Relaxed structures from a DFT study of GaEt3 adsorbed on bare NiAl(110)

They can include metastable forms and reference structures, such as a clean host or a free molecule. Learned potentials proposed many of the starting structures, and made any amorphous part.

A slab (32 Al, 6 C, 1 Ga, 15 H and 32 Ni atoms), relaxed in r2SCAN+rVV10 with the first 32 atoms held:
86
Lattice="11.4299 0 0 -5.7149 8.0822 0 0 0 27" pbc="T T F"
Al 1.429 0 5
Al 4.286 0 5
Al 7.144 0 5
Al 10.001 0 5
Ni 0 2.021 5
Ni 2.857 2.021 5
Ni 5.715 2.021 5
Ni 8.572 2.021 5
Al -1.429 4.041 5
Al 1.429 4.041 5
Al 4.286 4.041 5
Al 7.144 4.041 5
Ni -2.857 6.062 5
Ni 0 6.062 5
Ni 2.857 6.062 5
Ni 5.715 6.062 5
Ni 0 0 7.021
Ni 2.857 0 7.021
Ni 5.715 0 7.021
Ni 8.572 0 7.021
Al -1.429 2.021 7.021
Al 1.429 2.021 7.021
Al 4.286 2.021 7.021
Al 7.144 2.021 7.021
Ni -2.857 4.041 7.021
Ni 0 4.041 7.021
Ni 2.857 4.041 7.021
Ni 5.715 4.041 7.021
Al -4.286 6.062 7.021
Al -1.429 6.062 7.021
Al 1.429 6.062 7.021
Al 4.286 6.062 7.021
Al 1.443 0.013 9.02
Al 4.281 0.006 9.017
Ni 2.859 2.03 9.015
Ni 5.694 2.021 8.999
Al 7.133 4.05 9.015
Al -1.421 4.055 9.035
Al 1.43 4.057 9.026
Al 4.282 4.065 9.024
Ni -2.861 6.075 9.018
Ni 0.002 6.088 9.019
Ni 2.849 6.093 9.044
Ni 5.726 6.077 9.006
Al 7.165 0.02 9.08
Al 9.993 0.018 9.076
Ni -0.012 2.025 9.064
Ni 8.591 2.044 9.058
Ni 0.01 4.052 10.943
Ni 2.847 4.077 10.936
Ni 5.719 4.066 10.927
Ni 8.549 4.059 10.908
Ni -5.611 8.074 10.918
Ni 2.892 0.014 10.972
Ni 5.649 0.021 10.967
Ni 8.586 0.028 11.088
Al 1.46 2.048 11.128
Al 4.278 2.083 11.116
Al 7.078 2.051 11.071
Al -1.432 6.035 11.116
Al 4.312 6.046 11.084
Al 1.408 6.089 11.133
Al -1.434 2.067 11.23
Al -4.269 6.067 11.155
H 8.908 0.031 12.976
C 9.518 0.97 12.966
Ga 4.292 0.028 13.069
H 10.498 0.616 13.305
H 7.88 2.204 13.743
H 4.44 2.582 13.786
H -1.577 5.569 13.806
C 8.906 1.924 14.001
H 2.01 2.018 14.104
H -1.958 2.856 14.08
H 0.855 6.127 14.102
C 4.148 1.643 14.265
C -1.281 6.51 14.281
C 2.752 1.761 14.867
C 0.121 6.394 14.87
H 4.893 1.448 15.046
H 8.883 1.457 14.991
H -2.019 6.708 15.067
H 2.425 0.828 15.333
H 0.454 7.331 15.325
H 2.707 2.543 15.631
H 0.173 5.62 15.642

A slab (32 Al, 6 C, 1 Ga, 15 H and 32 Ni atoms), relaxed in rev-vdW-DF2 with the first 32 atoms held:
86
Lattice="11.5225 0 0 -5.7612 8.1476 0 0 0 27.2187" pbc="T T F"
Al 1.441 0 5.04
Al 4.321 0 5.04
Al 7.202 0 5.04
Al 10.082 0 5.04
Ni 0 2.037 5.04
Ni 2.88 2.037 5.04
Ni 5.761 2.037 5.04
Ni 8.641 2.037 5.04
Al -1.441 4.074 5.04
Al 1.441 4.074 5.04
Al 4.321 4.074 5.04
Al 7.202 4.074 5.04
Ni -2.88 6.111 5.04
Ni 0 6.111 5.04
Ni 2.88 6.111 5.04
Ni 5.761 6.111 5.04
Ni 0 0 7.078
Ni 2.88 0 7.078
Ni 5.761 0 7.078
Ni 8.641 0 7.078
Al -1.441 2.037 7.078
Al 1.441 2.037 7.078
Al 4.321 2.037 7.078
Al 7.202 2.037 7.078
Ni -2.88 4.074 7.078
Ni 0 4.074 7.078
Ni 2.88 4.074 7.078
Ni 5.761 4.074 7.078
Al -4.321 6.111 7.078
Al -1.441 6.111 7.078
Al 1.441 6.111 7.078
Al 4.321 6.111 7.078
Al 1.443 0.001 9.118
Al 4.324 -0.001 9.1
Al 7.199 0 9.105
Ni -0.005 2.048 9.069
Ni 2.881 2.042 9.076
Ni 5.76 2.03 9.077
Ni 8.648 2.035 9.084
Al -1.44 4.077 9.083
Al 1.442 4.068 9.109
Al 4.317 4.077 9.105
Ni 0 6.096 9.086
Ni 2.872 6.107 9.069
Al 4.316 8.131 9.09
Al 7.211 4.069 9.152
Ni -2.913 6.103 9.156
Ni 5.8 6.104 9.156
Ni 2.904 0.011 11.015
Ni 5.771 0.01 11.031
Ni -0.02 4.067 11.045
Ni 2.87 4.061 11.038
Ni 5.72 4.052 11.021
Ni 2.869 8.139 11.02
Ni 5.736 8.141 10.991
Ni -2.782 4.047 11.062
Al 1.426 2.027 11.224
Al 4.316 2.031 11.246
Al 10.091 1.982 11.201
Al 7.211 2.051 11.24
Al -1.422 6.14 11.182
Al 1.441 6.105 11.225
Al 4.288 6.104 11.204
Al 7.195 6.09 11.559
Ga -1.227 3.969 13.23
C -4.347 6.18 13.604
H 9.695 1.436 13.826
H 7.726 5.28 13.928
H -1.2 6.492 13.947
H -3.732 7.053 13.885
H 5.229 7.12 13.968
H 5.202 5.346 14.052
H 0.674 1.552 14.151
C 5.809 6.237 14.286
C -1.376 2.287 14.361
C -0.833 5.564 14.417
H 0.269 5.636 14.408
C -0.012 1.908 14.94
H 9.437 2.569 15.158
H 0.481 2.757 15.438
H 5.904 6.289 15.384
H -0.096 1.095 15.681
C -1.365 5.422 15.842
H -2.464 5.359 15.863
H -0.973 4.523 16.339
H -1.079 6.288 16.462

A slab (32 Al, 6 C, 1 Ga, 15 H and 32 Ni atoms), relaxed in vdW-DF2 with the first 32 atoms held:
86
Lattice="11.7522 0 0 -5.8761 8.3101 0 0 0 27.7614" pbc="T T F"
Al 1.469 0 5.141
Al 4.407 0 5.141
Al 7.346 0 5.141
Al 10.283 0 5.141
Ni 0 2.078 5.141
Ni 2.938 2.078 5.141
Ni 5.876 2.078 5.141
Ni 8.814 2.078 5.141
Al -1.469 4.155 5.141
Al 1.469 4.155 5.141
Al 4.407 4.155 5.141
Al 7.346 4.155 5.141
Ni -2.938 6.233 5.141
Ni 0 6.233 5.141
Ni 2.938 6.233 5.141
Ni 5.876 6.233 5.141
Ni 0 0 7.219
Ni 2.938 0 7.219
Ni 5.876 0 7.219
Ni 8.814 0 7.219
Al -1.469 2.078 7.219
Al 1.469 2.078 7.219
Al 4.407 2.078 7.219
Al 7.346 2.078 7.219
Ni -2.938 4.155 7.219
Ni 0 4.155 7.219
Ni 2.938 4.155 7.219
Ni 5.876 4.155 7.219
Al -4.407 6.233 7.219
Al -1.469 6.233 7.219
Al 1.469 6.233 7.219
Al 4.407 6.233 7.219
Ni -2.939 6.234 9.248
Al 1.469 0.002 9.31
Al 4.408 0.002 9.31
Al 7.345 0 9.311
Al 10.283 0 9.311
Ni 0 2.079 9.252
Ni 2.938 2.079 9.252
Ni 5.877 2.079 9.252
Ni 8.813 2.08 9.252
Al -1.471 4.156 9.313
Al 1.47 4.156 9.311
Al 4.406 4.156 9.313
Al 7.346 4.156 9.314
Ni 0.001 6.232 9.254
Ni 2.937 6.234 9.252
Ni 5.876 6.232 9.252
Ni 0.001 0 11.277
Ni 2.937 0.003 11.276
Ni 5.876 0.001 11.28
Ni 8.813 0.002 11.279
Ni -2.938 4.159 11.294
Ni 0.002 4.157 11.277
Ni 2.936 4.157 11.281
Ni 5.876 4.156 11.281
Al -1.469 2.079 11.466
Al 1.47 2.078 11.481
Al 4.405 2.077 11.477
Al 7.346 2.078 11.474
Al -4.404 6.235 11.468
Al -1.473 6.235 11.463
Al 1.471 6.235 11.483
Al 4.404 6.237 11.476
H 5.676 4.225 14.306
H -0.985 2.063 14.47
H 8.191 2.08 14.615
H -0.409 4.999 14.596
H 7.043 6.385 14.558
H -1.292 6.526 14.588
Ga -2.936 4.555 15.113
C -1.171 5.579 15.126
C 5.784 4.738 15.267
C 7.072 5.588 15.31
C 10.223 1.88 15.403
C 8.825 2.535 15.386
H 4.883 5.347 15.411
H 10.17 0.793 15.535
H 5.786 3.969 16.045
H -0.911 2.279 16.212
H 8.306 2.352 16.335
H 7.153 6.105 16.276
C -0.712 5.859 16.581
H 0.234 6.411 16.606
H -0.56 4.932 17.141
H -1.448 6.457 17.128

A slab (32 Al, 6 C, 1 Ga, 15 H and 32 Ni atoms), relaxed in rev-vdW-DF2 with the first 32 atoms held:
86
Lattice="11.5225 0 0 -5.7612 8.1476 0 0 0 27.2187" pbc="T T F"
Al 1.441 0 5.04
Al 4.321 0 5.04
Al 7.202 0 5.04
Al 10.082 0 5.04
Ni 0 2.037 5.04
Ni 2.88 2.037 5.04
Ni 5.761 2.037 5.04
Ni 8.641 2.037 5.04
Al -1.441 4.074 5.04
Al 1.441 4.074 5.04
Al 4.321 4.074 5.04
Al 7.202 4.074 5.04
Ni -2.88 6.111 5.04
Ni 0 6.111 5.04
Ni 2.88 6.111 5.04
Ni 5.761 6.111 5.04
Ni 0 0 7.078
Ni 2.88 0 7.078
Ni 5.761 0 7.078
Ni 8.641 0 7.078
Al -1.441 2.037 7.078
Al 1.441 2.037 7.078
Al 4.321 2.037 7.078
Al 7.202 2.037 7.078
Ni -2.88 4.074 7.078
Ni 0 4.074 7.078
Ni 2.88 4.074 7.078
Ni 5.761 4.074 7.078
Al -4.321 6.111 7.078
Al -1.441 6.111 7.078
Al 1.441 6.111 7.078
Al 4.321 6.111 7.078
Al 1.441 0 9.093
Al 4.323 0.021 9.102
Al 7.199 0.001 9.096
Ni 2.868 2.039 9.076
Ni 5.773 2.037 9.075
Ni 0 2.056 9.079
Ni 8.642 2.053 9.083
Al -1.441 4.079 9.095
Al 1.43 4.086 9.1
Al 7.211 4.084 9.098
Ni -2.87 6.112 9.074
Ni -0.007 6.114 9.076
Al 4.32 8.146 9.121
Al 4.322 4.078 9.153
Ni 2.905 6.112 9.159
Ni 5.735 6.113 9.161
Ni 0.032 0.014 11.013
Ni 2.876 0.034 11.019
Ni 5.767 0.033 11.021
Ni 8.609 0.01 11.014
Ni 2.801 4.063 11.019
Ni 5.846 4.064 11.018
Ni -2.839 4.079 11.06
Ni -0.046 4.084 11.065
Al 1.423 2.046 11.248
Al 10.08 1.998 11.2
Al 4.324 2.061 11.218
Al -4.275 6.128 11.205
Al 1.397 6.127 11.222
Al -1.44 6.175 11.193
Al 7.218 2.046 11.256
Al 4.32 6.127 11.49
Ga -1.464 4.185 13.192
C 4.378 5.71 13.495
H 3.49 5.094 13.725
H 5.252 5.054 13.662
H -1.271 6.789 13.814
H 9.835 1.675 13.956
H -3.74 6.286 14.078
H 5.314 7.578 14.149
H 0.791 2.154 14.224
C -1.606 5.872 14.326
H 3.546 7.584 14.252
C -1.341 2.602 14.439
C 4.438 6.952 14.386
C -3.019 6.046 14.88
C 0.066 2.426 15.01
H -0.88 5.679 15.135
H 9.456 2.834 15.238
H -3.385 5.137 15.383
H 0.437 3.346 15.489
H 4.499 6.681 15.454
H -3.071 6.872 15.61
H 0.096 1.625 15.767

A slab (32 Al, 6 C, 1 Ga, 15 H and 32 Ni atoms), relaxed in vdW-DF2 with the first 32 atoms held:
86
Lattice="11.7522 0 0 -5.8761 8.3101 0 0 0 27.7614" pbc="T T F"
Al 1.469 0 5.141
Al 4.407 0 5.141
Al 7.346 0 5.141
Al 10.283 0 5.141
Ni 0 2.078 5.141
Ni 2.938 2.078 5.141
Ni 5.876 2.078 5.141
Ni 8.814 2.078 5.141
Al -1.469 4.155 5.141
Al 1.469 4.155 5.141
Al 4.407 4.155 5.141
Al 7.346 4.155 5.141
Ni -2.938 6.233 5.141
Ni 0 6.233 5.141
Ni 2.938 6.233 5.141
Ni 5.876 6.233 5.141
Ni 0 0 7.219
Ni 2.938 0 7.219
Ni 5.876 0 7.219
Ni 8.814 0 7.219
Al -1.469 2.078 7.219
Al 1.469 2.078 7.219
Al 4.407 2.078 7.219
Al 7.346 2.078 7.219
Ni -2.938 4.155 7.219
Ni 0 4.155 7.219
Ni 2.938 4.155 7.219
Ni 5.876 4.155 7.219
Al -4.407 6.233 7.219
Al -1.469 6.233 7.219
Al 1.469 6.233 7.219
Al 4.407 6.233 7.219
Ni -0.002 2.1 9.25
Ni 2.923 2.079 9.243
Ni 5.891 2.078 9.244
Ni -2.931 6.23 9.246
Ni -0.001 6.234 9.244
Al 4.41 0.024 9.292
Al 7.347 0 9.288
Ni 8.815 2.095 9.252
Al -1.47 4.162 9.301
Al 1.452 4.165 9.306
Al 4.407 4.156 9.337
Al 7.362 4.163 9.3
Ni 2.959 6.228 9.313
Ni 5.851 6.229 9.313
Al -4.41 8.309 9.285
Al 4.406 8.3 9.306
Ni 0.015 0 11.248
Ni 5.935 4.145 11.248
Ni 2.93 0.03 11.252
Ni 5.888 0.032 11.256
Ni 2.885 4.146 11.253
Ni -2.888 4.155 11.339
Ni -0.057 4.164 11.344
Ni 2.921 8.303 11.251
Al 10.28 2.025 11.398
Al -4.376 6.243 11.423
Al 1.438 6.24 11.448
Al -1.466 6.301 11.386
Al 1.455 2.084 11.472
Al 4.409 2.1 11.457
Al 7.362 2.085 11.484
Al 4.406 6.248 11.906
Ga -1.523 4.338 13.595
C 4.463 5.949 13.933
H 5.299 5.263 14.118
H 3.552 5.395 14.191
H -1.458 6.951 14.248
H 10.127 1.796 14.343
H -3.911 6.353 14.505
H 0.837 2.361 14.638
H 5.494 7.784 14.559
H 3.738 7.879 14.676
C -1.321 2.715 14.845
C -1.754 6.037 14.765
C 4.595 7.212 14.808
C -3.193 6.156 15.308
C 0.104 2.579 15.421
H -2.044 2.905 15.646
H -1.043 5.876 15.583
H -3.516 5.243 15.818
H 0.428 3.493 15.927
H 4.652 6.956 15.873
H -3.281 6.981 16.024
H 0.158 1.763 16.151

A slab (32 Al and 32 Ni atoms), relaxed in rev-vdW-DF2 with the first 32 atoms held:
64
Lattice="11.5225 0 0 -5.7612 8.1476 0 0 0 27.2187" pbc="T T F"
Al 1.441 0 5.04
Al 4.321 0 5.04
Al 7.202 0 5.04
Al 10.082 0 5.04
Ni 0 2.037 5.04
Ni 2.88 2.037 5.04
Ni 5.761 2.037 5.04
Ni 8.641 2.037 5.04
Al -1.441 4.074 5.04
Al 1.441 4.074 5.04
Al 4.321 4.074 5.04
Al 7.202 4.074 5.04
Ni -2.88 6.111 5.04
Ni 0 6.111 5.04
Ni 2.88 6.111 5.04
Ni 5.761 6.111 5.04
Ni 0 0 7.078
Ni 2.88 0 7.078
Ni 5.761 0 7.078
Ni 8.641 0 7.078
Al -1.441 2.037 7.078
Al 1.441 2.037 7.078
Al 4.321 2.037 7.078
Al 7.202 2.037 7.078
Ni -2.88 4.074 7.078
Ni 0 4.074 7.078
Ni 2.88 4.074 7.078
Ni 5.761 4.074 7.078
Al -4.321 6.111 7.078
Al -1.441 6.111 7.078
Al 1.441 6.111 7.078
Al 4.321 6.111 7.078
Al 1.44 0.001 9.117
Al 4.32 0.001 9.118
Al 7.201 0.001 9.118
Al 10.082 0.001 9.118
Ni 0 2.038 9.082
Ni 2.88 2.038 9.082
Ni 5.761 2.038 9.082
Ni 8.642 2.038 9.082
Al -1.441 4.075 9.118
Al 1.44 4.075 9.118
Al 4.321 4.075 9.118
Al 7.201 4.074 9.117
Ni -2.882 6.111 9.083
Ni -0.001 6.112 9.082
Ni 2.881 6.111 9.082
Ni 5.762 6.111 9.082
Ni 0.002 0 11.039
Ni 2.878 0 11.039
Ni 5.761 0.001 11.039
Ni 8.642 0.001 11.039
Ni -2.883 4.076 11.039
Ni 0 4.075 11.039
Ni 2.88 4.074 11.039
Ni 5.763 4.076 11.039
Al -1.44 2.038 11.24
Al 1.44 2.038 11.242
Al 4.321 2.038 11.24
Al 7.201 2.038 11.242
Al -4.321 6.112 11.243
Al -1.44 6.112 11.241
Al 1.44 6.112 11.241
Al 4.321 6.112 11.241
